Relaxed structures from a DFT study of these cases:
- a Si dangling bond (backed by three O) with B in place of the Si near the interface of SiO2 on the polar faces of 4H-SiC
- a Si dangling bond (backed by three O) near the interface of SiO2 on the polar faces of 4H-SiC

They can include metastable forms and reference structures, such as a clean host or a free molecule. Learned potentials proposed many of the starting structures, and made any amorphous part.

A periodic cell (BC91H7O63Si119, charge -2), relaxed in r2SCAN:
281
Lattice="11.0972 0 0 -0.4268 11.089 0 -0.8096 0.6209 25.9901" pbc="T T T"
C 4.059 4.648 0.492
C 4.933 1.648 0.638
C 3.172 7.643 0.624
C 7.963 1.06 0.736
C 0.977 5.313 0.729
C 6.162 6.873 0.693
C 8.278 9.041 0.693
C 10.853 0.121 0.757
C 1.892 2.396 0.753
C 10.015 3.069 0.775
C 7.032 3.905 0.771
C 9.183 6.078 0.809
C 0.185 8.3 0.799
C 5.307 9.829 0.779
C 2.318 10.576 0.754
Si 3.632 2.911 1.236
Si 2.764 5.867 1.174
Si 6.59 2.192 1.349
Si 5.732 5.139 1.298
Si 4.881 8.096 1.338
Si 1.896 8.833 1.342
Si 7.037 10.334 1.279
Si 1.458 0.678 1.383
Si 0.607 3.584 1.387
Si 8.737 4.329 1.383
Si -0.226 6.597 1.437
Si 7.854 7.334 1.351
Si 9.983 9.511 1.378
Si 4.035 11.058 1.359
Si 9.643 1.377 1.495
C 2.753 5.846 3.123
C 6.59 2.154 3.23
C 3.616 2.902 3.164
C 5.726 5.116 3.194
C 7.875 7.322 3.232
C 4.877 8.079 3.216
C 1.905 8.806 3.228
C 7.035 10.311 3.191
C 4.035 11.043 3.237
C 1.469 0.668 3.26
C 9.6 1.395 3.328
C 0.617 3.614 3.259
C 8.734 4.358 3.256
C -0.224 6.579 3.285
C 9.998 9.528 3.259
Si 5.307 3.386 3.835
Si 2.334 4.126 3.824
Si 4.447 6.344 3.817
Si 6.588 8.572 3.835
Si 6.173 0.427 3.859
Si 3.181 1.178 3.857
Si 0.208 1.896 3.91
Si 8.293 2.629 3.89
Si 10.446 4.845 3.888
Si 7.434 5.594 3.853
Si 1.496 7.068 3.852
Si 9.58 7.806 3.885
Si 3.607 9.309 3.864
Si 0.62 10.026 3.879
Si 8.721 10.757 3.895
C 5.305 3.363 5.743
C 2.338 4.107 5.736
C 7.436 5.58 5.745
C 4.446 6.325 5.728
C 1.487 7.057 5.747
C 6.584 8.546 5.738
C 6.163 0.401 5.754
C 3.179 1.153 5.762
C 0.195 1.88 5.792
C 8.291 2.617 5.77
C 10.435 4.834 5.769
C 9.577 7.791 5.771
C 3.601 9.284 5.759
C 0.616 10.012 5.776
C 8.718 10.739 5.779
Si 1.477 0.654 6.404
Si 9.573 1.382 6.387
Si 6.582 2.124 6.38
Si 3.606 2.876 6.387
Si 0.635 3.615 6.383
Si 8.72 4.347 6.372
Si 5.725 5.096 6.362
Si 2.754 5.829 6.382
Si -0.22 6.564 6.374
Si 7.858 7.312 6.366
Si 4.879 8.051 6.373
Si 1.903 8.782 6.39
Si 10.005 9.517 6.399
Si 7.009 10.264 6.397
Si 4.032 11.008 6.39
C 7.862 7.327 8.248
C 1.478 0.665 8.298
C 9.575 1.389 8.265
C 6.58 2.123 8.268
C 3.612 2.883 8.293
C 0.641 3.624 8.265
C 8.728 4.354 8.255
C 5.726 5.108 8.25
C 2.758 5.837 8.287
C -0.215 6.579 8.256
C 4.885 8.06 8.274
C 1.907 8.791 8.287
C 10.009 9.532 8.287
C 7.013 10.274 8.293
C 4.033 11.017 8.293
Si 6.992 3.856 8.845
Si 9.162 6.109 8.839
Si 7.873 0.914 8.92
Si 4.881 1.648 8.944
Si 1.908 2.397 8.926
Si 10.036 3.107 8.859
Si 4.034 4.608 8.924
Si 1.052 5.344 8.916
Si 6.163 6.829 8.898
Si 3.189 7.562 8.923
Si 0.198 8.301 8.908
Si 8.296 9.043 8.91
Si 5.308 9.781 8.927
Si 2.331 10.52 8.921
Si -0.665 11.262 8.913
C 10.05 3.104 10.724
C 6.99 3.856 10.702
C 9.164 6.122 10.694
C 7.881 0.928 10.837
C 1.91 2.414 10.835
C 4.04 4.616 10.835
C 1.056 5.348 10.834
C 6.17 6.833 10.802
C 3.196 7.573 10.837
C 0.198 8.302 10.801
C 8.298 9.052 10.807
C 5.312 9.786 10.839
C 2.33 10.529 10.815
C -0.665 11.275 10.806
C 4.883 1.651 10.873
Si 8.733 4.36 11.128
Si 1.472 0.679 11.417
Si 5.773 5.091 11.409
Si -0.258 6.566 11.412
Si 7.887 7.303 11.406
Si 1.899 8.803 11.43
Si 10.015 9.544 11.407
Si 7.024 10.282 11.45
Si 9.594 1.43 11.461
Si 6.603 2.172 11.458
Si 3.604 2.903 11.501
Si 0.601 3.622 11.466
Si 2.771 5.847 11.47
Si 4.904 8.058 11.479
Si 4.024 11.001 11.483
C 8.736 4.333 12.856
C 1.477 0.668 13.28
C 5.815 5.068 13.296
C -0.285 6.531 13.315
C 7.9 7.266 13.307
C 1.88 8.79 13.313
C 10.016 9.556 13.284
C 7.021 10.275 13.346
C 9.584 1.449 13.443
C 6.617 2.171 13.393
C 0.562 3.62 13.421
C 2.788 5.855 13.389
C 4.919 8.044 13.437
C 4.022 10.975 13.414
C 3.572 2.913 13.465
Si 7.633 5.434 13.832
Si 8.352 2.866 13.915
Si 10.198 4.791 13.878
Si 1.417 7.066 13.914
Si 9.597 7.811 13.858
Si 0.618 10.038 13.898
Si 8.73 10.778 13.942
Si 6.172 0.426 13.97
Si 3.162 1.142 13.964
Si 0.223 1.87 13.99
Si 5.336 3.396 13.956
Si 2.241 4.189 14.049
Si 4.565 6.286 13.96
Si 6.663 8.522 13.98
Si 3.559 9.214 14.043
C 8.719 4.397 15.179
H 1.25 7.146 15.36
O 9.539 7.945 15.498
O 6.06 0.44 15.595
O 2.962 1.027 15.604
O 5.448 3.565 15.605
O 4.832 6.132 15.604
O 6.985 8.567 15.622
O 0.676 10.205 15.553
O 8.736 10.519 15.582
O 0.424 1.653 15.666
O 1.99 4.475 15.675
O 3.336 8.96 15.675
Si 8.487 9.007 16.141
Si 1.535 0.546 16.221
H 8.705 4.437 16.264
Si 5.164 4.844 16.549
H 10.384 1.62 17.045
Si 6.207 0.769 17.147
Si 2.384 5.151 17.097
O 2.443 6.768 17.105
Si 3.084 8.26 17.125
O 7.415 1.827 17.348
O 3.85 4.581 17.442
O 4.858 1.472 17.737
O 6.306 5.061 17.686
O 8.744 8.954 17.715
O 1.652 0.427 17.828
O 4.542 8.191 17.814
O 9.989 1.396 17.904
O 6.075 10.435 17.882
O 2.1 9.117 18.092
O 1.466 4.623 18.326
Si 8.644 2.125 18.358
O 8.885 3.741 18.453
O 8.904 6.476 18.712
Si 5.571 9.096 18.654
Si 1.477 10.347 18.944
B 6.25 4.548 18.97
Si 8.372 7.993 18.953
Si 4.515 2.26 19.114
O 6.768 8.105 19.092
O 2.951 2.627 19.272
O 5.405 3.57 19.35
Si 8.693 5.034 19.424
Si 1.852 3.745 19.645
O 0.063 10.031 19.651
O 8.175 1.494 19.775
O 7.144 4.985 19.908
O 4.834 9.611 19.982
O 0.485 3.052 20.178
O 2.494 10.722 20.172
O 4.95 1.232 20.279
O 9.066 8.575 20.279
O 9.706 4.876 20.668
Si 4.048 10.83 20.671
Si 10.09 9.7 20.818
O 2.417 4.682 20.868
Si 8.665 1.183 21.28
Si -0.549 3.635 21.301
O 9.232 10.989 21.289
O 9.532 2.476 21.741
O 1.043 6.729 21.743
O -0.229 9.052 22.08
O 7.338 0.957 22.194
Si 1.645 5.281 22.173
O 4.507 10.727 22.216
O 0.392 4.258 22.481
Si 0.196 7.662 22.767
Si 5.619 11.558 23.077
O 9.967 6.819 23.201
O 2.528 5.533 23.497
O 5.224 1.606 23.836
O 1.154 7.935 24.041
O 8.854 4.474 24.082
O 4.091 3.719 24.202
O 9.765 2.046 24.314
O 5.072 6.011 24.295
O 3.94 8.208 24.264
O 6.673 8.266 24.266
O 2.383 10.135 24.321
O 8.703 10.399 24.316
O 6.161 10.666 24.289
O -0.001 11.255 24.326
O 2.621 1.597 24.35
Si 9.595 5.894 24.477
Si 3.674 5.195 24.611
Si 4.066 2.229 24.758
Si 5.321 7.529 24.824
Si 2.447 8.584 24.777
Si 7.316 9.687 24.838
Si 1.499 11.336 24.909
Si 9.634 11.641 24.894
Si 8.8 3.141 25.049
O 7.446 2.165 25.316
O -0.086 5.691 25.28
O 8.546 6.78 25.345
H 1 3.031 25.648
H 6.256 4.511 25.667
H -0.646 8.874 25.695
H 4.464 10.462 25.677

A periodic cell (BC91H7O63Si119), relaxed in r2SCAN:
281
Lattice="11.0972 0 0 -0.4268 11.089 0 -0.8096 0.6209 25.9901" pbc="T T T"
C 4.056 4.639 0.502
C 4.928 1.639 0.647
C 3.169 7.627 0.625
C 7.96 1.043 0.733
C 0.97 5.304 0.726
C 6.156 6.865 0.697
C 8.273 9.03 0.695
C 10.849 0.113 0.761
C 1.884 2.384 0.757
C 10.012 3.054 0.784
C 7.031 3.892 0.773
C 9.181 6.069 0.812
C 0.181 8.291 0.8
C 5.302 9.819 0.779
C 2.316 10.562 0.755
Si 3.623 2.902 1.233
Si 2.752 5.856 1.169
Si 6.594 2.177 1.344
Si 5.735 5.131 1.29
Si 7.851 7.324 1.347
Si 4.876 8.087 1.33
Si 1.894 8.82 1.34
Si 7.032 10.323 1.268
Si 1.458 0.662 1.377
Si 0.604 3.581 1.381
Si 8.735 4.319 1.387
Si -0.227 6.587 1.433
Si 9.98 9.501 1.373
Si 4.032 11.045 1.359
Si 9.632 1.367 1.492
C 2.749 5.844 3.125
C 6.593 2.151 3.232
C 3.618 2.899 3.162
C 5.727 5.112 3.192
C 7.874 7.32 3.231
C 4.877 8.073 3.215
C 1.904 8.806 3.23
C 7.033 10.312 3.189
C 4.034 11.037 3.239
C 1.467 0.669 3.258
C 9.601 1.388 3.328
C 0.618 3.61 3.26
C 8.734 4.357 3.26
C -0.223 6.572 3.287
C 9.998 9.521 3.256
Si 5.309 3.387 3.84
Si 2.339 4.126 3.821
Si 4.447 6.341 3.822
Si 6.59 8.571 3.835
Si 6.17 0.429 3.859
Si 3.184 1.179 3.855
Si 0.209 1.896 3.919
Si 8.297 2.633 3.888
Si 10.444 4.844 3.89
Si 7.436 5.595 3.852
Si 1.496 7.073 3.85
Si 9.58 7.804 3.887
Si 3.605 9.307 3.863
Si 0.618 10.026 3.878
Si 8.725 10.751 3.896
C 5.312 3.38 5.743
C 2.342 4.125 5.734
C 7.441 5.595 5.745
C 4.453 6.343 5.728
C 1.493 7.073 5.748
C 6.589 8.565 5.736
C 6.169 0.416 5.753
C 3.184 1.172 5.759
C 0.2 1.897 5.794
C 8.296 2.631 5.77
C 10.442 4.849 5.77
C 9.584 7.806 5.771
C 3.607 9.303 5.76
C 0.621 10.029 5.774
C 8.724 10.754 5.779
Si 1.481 0.668 6.404
Si 9.578 1.395 6.388
Si 6.585 2.137 6.379
Si 3.612 2.893 6.387
Si 0.639 3.629 6.383
Si 8.727 4.361 6.374
Si 5.729 5.111 6.363
Si 2.762 5.844 6.384
Si -0.217 6.578 6.374
Si 7.864 7.327 6.366
Si 4.884 8.066 6.373
Si 1.907 8.797 6.391
Si 10.01 9.531 6.401
Si 7.015 10.277 6.397
Si 4.037 11.025 6.391
C 5.726 5.112 8.248
C 7.862 7.332 8.243
C 1.479 0.67 8.294
C 9.577 1.391 8.261
C 6.581 2.127 8.263
C 3.613 2.886 8.288
C 0.644 3.629 8.262
C 8.731 4.358 8.252
C 2.76 5.842 8.284
C -0.212 6.582 8.252
C 4.887 8.063 8.271
C 1.907 8.797 8.284
C 10.011 9.535 8.286
C 7.014 10.279 8.29
C 4.035 11.02 8.29
Si 6.992 3.859 8.844
Si 9.163 6.114 8.835
Si 7.874 0.917 8.92
Si 4.882 1.652 8.943
Si 1.909 2.401 8.928
Si 10.039 3.107 8.856
Si 4.034 4.609 8.924
Si 1.054 5.347 8.919
Si 6.164 6.831 8.897
Si 3.189 7.566 8.924
Si 0.198 8.301 8.909
Si 8.297 9.046 8.91
Si 5.309 9.783 8.929
Si 2.332 10.523 8.921
Si -0.664 11.266 8.913
C 10.05 3.095 10.718
C 6.984 3.849 10.695
C 9.163 6.119 10.685
C 7.878 0.921 10.831
C 1.905 2.408 10.834
C 4.038 4.609 10.833
C 1.054 5.343 10.832
C 6.166 6.828 10.797
C 3.194 7.567 10.833
C 0.195 8.295 10.801
C 8.296 9.044 10.807
C 5.31 9.781 10.836
C 2.328 10.523 10.81
C -0.668 11.273 10.806
C 4.879 1.65 10.872
Si 8.732 4.354 11.114
Si 1.472 0.674 11.418
Si 5.771 5.09 11.405
Si -0.257 6.561 11.411
Si 7.882 7.298 11.403
Si 1.898 8.799 11.432
Si 10.014 9.542 11.409
Si 9.586 1.425 11.461
Si 6.606 2.163 11.457
Si 3.598 2.9 11.505
Si 0.603 3.621 11.464
Si 2.769 5.844 11.473
Si 4.902 8.056 11.481
Si 7.021 10.278 11.452
Si 4.022 10.997 11.488
C 8.738 4.338 12.838
C 1.475 0.675 13.275
C 5.816 5.073 13.288
C -0.284 6.533 13.315
C 7.901 7.269 13.302
C 1.881 8.796 13.308
C 10.017 9.556 13.28
C 7.021 10.278 13.342
C 9.583 1.451 13.441
C 6.619 2.174 13.387
C 0.563 3.624 13.417
C 2.791 5.86 13.386
C 4.921 8.049 13.432
C 4.021 10.979 13.411
C 3.575 2.918 13.463
Si 7.635 5.434 13.817
Si 8.353 2.877 13.893
Si 10.194 4.791 13.866
Si 1.422 7.074 13.915
Si 9.596 7.813 13.867
Si 0.619 10.044 13.9
Si 8.73 10.776 13.945
Si 6.17 0.429 13.974
Si 3.163 1.146 13.969
Si 0.224 1.873 14.002
Si 5.339 3.401 13.966
Si 4.568 6.29 13.966
Si 6.663 8.526 13.983
Si 3.559 9.217 14.049
Si 2.241 4.196 14.055
C 8.717 4.403 15.163
H 1.252 7.16 15.36
O 9.538 7.949 15.5
O 0.675 10.213 15.548
O 6.066 0.449 15.591
O 2.961 1.032 15.602
O 5.466 3.575 15.602
O 4.851 6.136 15.599
O 6.988 8.568 15.617
O 8.735 10.522 15.579
O 0.429 1.66 15.664
O 1.965 4.493 15.667
O 3.334 8.959 15.67
Si 1.536 0.549 16.23
H 8.701 4.44 16.248
Si 8.486 9.012 16.152
Si 5.168 4.849 16.556
H 10.397 1.634 17.077
Si 2.376 5.155 17.1
O 2.446 6.77 17.094
Si 3.084 8.264 17.131
Si 6.215 0.772 17.152
O 7.43 1.825 17.336
O 3.841 4.572 17.418
O 4.869 1.478 17.738
O 6.305 5.07 17.688
O 8.747 8.957 17.72
O 1.65 0.43 17.831
O 4.542 8.198 17.812
O 9.995 1.395 17.925
O 6.081 10.432 17.873
O 2.094 9.123 18.086
O 1.464 4.625 18.328
Si 8.645 2.13 18.364
O 8.885 3.747 18.443
O 8.907 6.478 18.709
Si 5.575 9.098 18.656
Si 1.475 10.347 18.95
B 6.249 4.556 18.976
Si 8.373 7.992 18.958
Si 4.516 2.265 19.116
O 6.768 8.102 19.088
O 2.951 2.628 19.267
O 5.397 3.582 19.348
Si 8.695 5.036 19.422
Si 1.852 3.741 19.646
O 0.063 10.03 19.657
O 8.164 1.507 19.78
O 7.148 4.986 19.909
O 4.843 9.62 19.983
O 0.486 3.049 20.182
O 2.496 10.721 20.172
O 4.951 1.239 20.283
O 9.063 8.575 20.284
O 9.705 4.873 20.667
Si 4.049 10.834 20.667
Si 10.086 9.702 20.819
O 2.415 4.679 20.872
Si 8.664 1.187 21.28
Si -0.551 3.634 21.299
O 9.229 10.992 21.292
O 1.043 6.732 21.749
O 9.531 2.476 21.752
O -0.239 9.056 22.089
O 7.343 0.956 22.208
Si 1.639 5.278 22.17
O 4.5 10.732 22.219
O 0.385 4.261 22.487
Si 0.186 7.662 22.762
Si 5.62 11.551 23.072
O 9.961 6.813 23.206
O 2.521 5.533 23.504
O 5.235 1.595 23.858
O 8.836 4.467 24.099
O 1.136 7.929 24.053
O 4.081 3.708 24.219
O 9.777 2.042 24.323
O 5.075 5.992 24.311
O 3.934 8.185 24.267
O 6.676 8.249 24.278
O 2.39 10.12 24.334
O 8.704 10.387 24.329
O 6.155 10.652 24.291
O -0.001 11.237 24.333
O 2.622 1.583 24.364
Si 9.591 5.886 24.471
Si 3.667 5.187 24.603
Si 4.068 2.215 24.756
Si 5.319 7.515 24.819
Si 2.44 8.565 24.767
Si 7.312 9.677 24.83
Si 1.499 11.321 24.903
Si 9.633 11.632 24.887
Si 8.803 3.129 25.046
O 7.455 2.14 25.325
O -0.093 5.67 25.284
O 8.547 6.769 25.354
H 0.992 3.016 25.652
H 6.253 4.5 25.668
H -0.647 8.864 25.694
H 4.461 10.45 25.676

A periodic cell (BC91H7O63Si119), relaxed in HSE06:
281
Lattice="11.0972 0 0 -0.4268 11.089 0 -0.8096 0.6209 25.9901" pbc="T T T"
C 4.054 4.639 0.515
C 3.165 7.629 0.641
C 7.963 1.051 0.746
C 4.932 1.64 0.664
C 0.967 5.304 0.737
C 6.152 6.867 0.715
C 8.269 9.037 0.711
C 10.849 0.117 0.784
C 1.885 2.385 0.777
C 10.013 3.057 0.809
C 7.03 3.894 0.791
C 9.182 6.072 0.818
C 0.18 8.294 0.819
C 5.304 9.822 0.793
C 2.317 10.565 0.776
Si 3.625 2.903 1.248
Si 2.749 5.856 1.185
Si 5.732 5.133 1.304
Si 4.874 8.09 1.344
Si 7.033 10.331 1.285
Si 1.458 0.665 1.397
Si 6.596 2.18 1.364
Si 0.606 3.583 1.402
Si 8.735 4.324 1.404
Si -0.228 6.588 1.45
Si 7.851 7.326 1.359
Si 1.893 8.822 1.358
Si 9.978 9.503 1.39
Si 4.033 11.047 1.375
Si 9.632 1.369 1.515
C 2.749 5.845 3.135
C 6.593 2.153 3.248
C 3.619 2.901 3.173
C 5.726 5.114 3.204
C 7.874 7.322 3.241
C 4.876 8.075 3.226
C 1.904 8.807 3.244
C 7.033 10.315 3.202
C 1.468 0.67 3.274
C 9.601 1.39 3.347
C 0.619 3.611 3.277
C 8.734 4.36 3.274
C -0.223 6.574 3.301
C 9.997 9.523 3.27
C 4.034 11.038 3.252
Si 2.341 4.128 3.831
Si 4.447 6.343 3.831
Si 6.59 8.574 3.843
Si 6.17 0.431 3.87
Si 3.184 1.181 3.866
Si 0.21 1.897 3.932
Si 8.297 2.635 3.9
Si 5.308 3.389 3.851
Si 10.444 4.846 3.901
Si 7.435 5.597 3.861
Si 1.496 7.074 3.86
Si 9.58 7.805 3.897
Si 3.605 9.309 3.874
Si 0.617 10.027 3.889
Si 8.725 10.752 3.909
C 5.312 3.381 5.75
C 2.344 4.126 5.74
C 4.453 6.344 5.733
C 6.589 8.566 5.741
C 6.17 0.417 5.76
C 3.184 1.173 5.766
C 0.201 1.897 5.803
C 8.296 2.632 5.777
C 10.443 4.849 5.777
C 7.441 5.596 5.751
C 1.494 7.073 5.754
C 9.584 7.807 5.777
C 3.607 9.304 5.766
C 0.621 10.029 5.782
C 8.723 10.754 5.787
Si 1.482 0.668 6.409
Si 9.578 1.395 6.39
Si 6.585 2.137 6.382
Si 3.613 2.893 6.392
Si 0.641 3.629 6.386
Si 8.727 4.362 6.377
Si 5.729 5.112 6.365
Si 2.763 5.844 6.388
Si -0.216 6.578 6.376
Si 7.863 7.328 6.367
Si 4.884 8.067 6.376
Si 1.908 8.798 6.395
Si 10.01 9.531 6.405
Si 7.014 10.277 6.401
Si 4.037 11.026 6.396
C 5.726 5.112 8.246
C 7.862 7.332 8.241
C 1.48 0.669 8.296
C 9.577 1.39 8.26
C 6.581 2.126 8.263
C 3.614 2.886 8.289
C 0.646 3.629 8.262
C 8.731 4.358 8.253
C 2.76 5.842 8.284
C -0.21 6.582 8.251
C 4.887 8.063 8.27
C 1.909 8.796 8.284
C 10.012 9.534 8.287
C 7.014 10.279 8.291
C 4.036 11.02 8.291
Si 6.991 3.858 8.837
Si 9.164 6.115 8.828
Si 7.875 0.917 8.918
Si 4.883 1.651 8.943
Si 1.91 2.4 8.926
Si 10.041 3.105 8.851
Si 4.034 4.608 8.921
Si 1.055 5.346 8.916
Si 6.164 6.831 8.893
Si 3.19 7.565 8.922
Si 0.199 8.3 8.905
Si 8.297 9.045 8.907
Si 5.309 9.782 8.927
Si 2.333 10.522 8.919
Si -0.664 11.265 8.911
C 10.053 3.091 10.709
C 6.983 3.846 10.685
C 9.164 6.12 10.674
C 7.879 0.92 10.825
C 1.907 2.407 10.828
C 4.039 4.607 10.826
C 1.056 5.341 10.825
C 6.167 6.827 10.789
C 3.195 7.565 10.826
C 0.196 8.293 10.794
C 8.296 9.043 10.8
C 5.31 9.779 10.831
C 2.329 10.522 10.806
C -0.668 11.272 10.8
C 4.88 1.648 10.868
Si 8.733 4.353 11.09
Si 1.472 0.673 11.407
Si 6.606 2.162 11.448
Si 5.772 5.089 11.393
Si -0.256 6.559 11.4
Si 7.884 7.296 11.391
Si 1.899 8.797 11.422
Si 10.014 9.54 11.397
Si 7.021 10.277 11.442
Si 9.587 1.423 11.454
Si 3.598 2.899 11.498
Si 0.604 3.619 11.456
Si 2.77 5.842 11.463
Si 4.903 8.055 11.473
Si 4.023 10.996 11.482
C 8.739 4.335 12.813
C 1.476 0.673 13.262
C 5.82 5.072 13.272
C -0.283 6.527 13.299
C 7.902 7.263 13.285
C 1.882 8.793 13.295
C 10.018 9.553 13.265
C 7.021 10.276 13.329
C 9.582 1.448 13.428
C 6.621 2.173 13.373
C 0.562 3.621 13.404
C 2.793 5.857 13.371
C 4.922 8.046 13.419
C 4.022 10.977 13.404
C 3.575 2.918 13.454
Si 10.193 4.787 13.842
Si 7.639 5.429 13.792
Si 9.598 7.809 13.847
Si 8.355 2.877 13.869
Si 5.342 3.401 13.949
Si 4.571 6.287 13.948
Si 1.423 7.069 13.898
Si 0.619 10.041 13.882
Si 8.73 10.77 13.929
Si 6.172 0.429 13.964
Si 3.161 1.144 13.956
Si 0.224 1.869 13.987
Si 2.239 4.196 14.039
Si 6.667 8.522 13.963
Si 3.559 9.213 14.038
C 8.72 4.399 15.128
H 1.255 7.152 15.343
O 9.541 7.939 15.477
O 0.673 10.21 15.526
O 6.075 0.461 15.58
O 2.953 1.028 15.586
O 0.426 1.652 15.647
O 5.475 3.58 15.581
O 1.954 4.501 15.648
O 4.853 6.132 15.578
O 6.993 8.558 15.592
O 8.738 10.506 15.559
O 3.333 8.951 15.658
Si 8.488 8.998 16.126
Si 1.531 0.542 16.21
H 8.708 4.436 16.212
Si 5.165 4.848 16.535
Si 6.21 0.775 17.143
H 10.402 1.661 17.061
Si 2.373 5.157 17.078
O 2.446 6.77 17.073
Si 3.077 8.264 17.12
O 7.434 1.809 17.344
O 3.835 4.565 17.383
O 4.871 1.496 17.723
O 6.289 5.068 17.679
O 8.741 8.934 17.694
O 4.528 8.207 17.815
O 1.218 11.501 17.81
O 10.002 1.425 17.909
O 6.055 10.433 17.861
O 2.079 9.111 18.072
O 1.473 4.637 18.316
Si 8.648 2.134 18.361
O 8.863 3.752 18.434
O 8.896 6.475 18.72
Si 5.566 9.103 18.653
Si 8.366 7.991 18.945
Si 1.473 10.339 18.936
B 6.229 4.561 18.964
Si 4.507 2.274 19.101
O 6.764 8.113 19.076
O 2.943 2.634 19.253
O 5.375 3.595 19.341
Si 8.675 5.032 19.422
Si 1.853 3.754 19.634
O 0.07 10.031 19.663
O 8.191 1.508 19.781
O 7.125 4.989 19.897
O 4.852 9.625 19.988
O 2.503 10.714 20.148
O 0.484 3.068 20.164
O 4.94 1.243 20.261
O 9.061 8.584 20.261
O 9.677 4.85 20.67
Si 4.049 10.841 20.655
Si 10.087 9.694 20.814
O 2.417 4.684 20.863
Si 8.677 1.18 21.281
Si -0.549 3.629 21.291
O 9.228 10.977 21.295
O 9.559 2.455 21.757
O 1.051 6.724 21.762
O -0.248 9.032 22.082
O 7.347 0.962 22.2
Si 1.646 5.27 22.168
O 4.501 10.756 22.207
O 0.391 4.256 22.471
Si 0.191 7.652 22.771
Si 5.625 11.559 23.066
O 9.973 6.802 23.229
O 2.526 5.507 23.506
O 5.242 1.593 23.868
O 8.836 4.468 24.133
O 1.143 7.931 24.055
O 4.099 3.708 24.243
O 9.766 2.042 24.348
O 5.067 6 24.328
O 3.931 8.192 24.289
O 6.672 8.252 24.307
O 6.163 10.653 24.277
O 2.632 1.584 24.386
O 2.38 10.123 24.356
O 8.707 10.39 24.361
O -0.001 11.255 24.359
Si 9.594 5.884 24.496
Si 3.668 5.184 24.614
Si 4.079 2.214 24.771
Si 5.313 7.52 24.839
Si 2.437 8.57 24.783
Si 7.309 9.684 24.846
Si 1.499 11.328 24.925
Si 9.632 11.637 24.913
Si 8.801 3.129 25.076
O -0.097 5.674 25.316
O 7.455 2.145 25.362
O 8.555 6.768 25.377
H 0.993 3.013 25.673
H 6.251 4.502 25.687
H -0.648 8.869 25.715
H 4.466 10.454 25.691
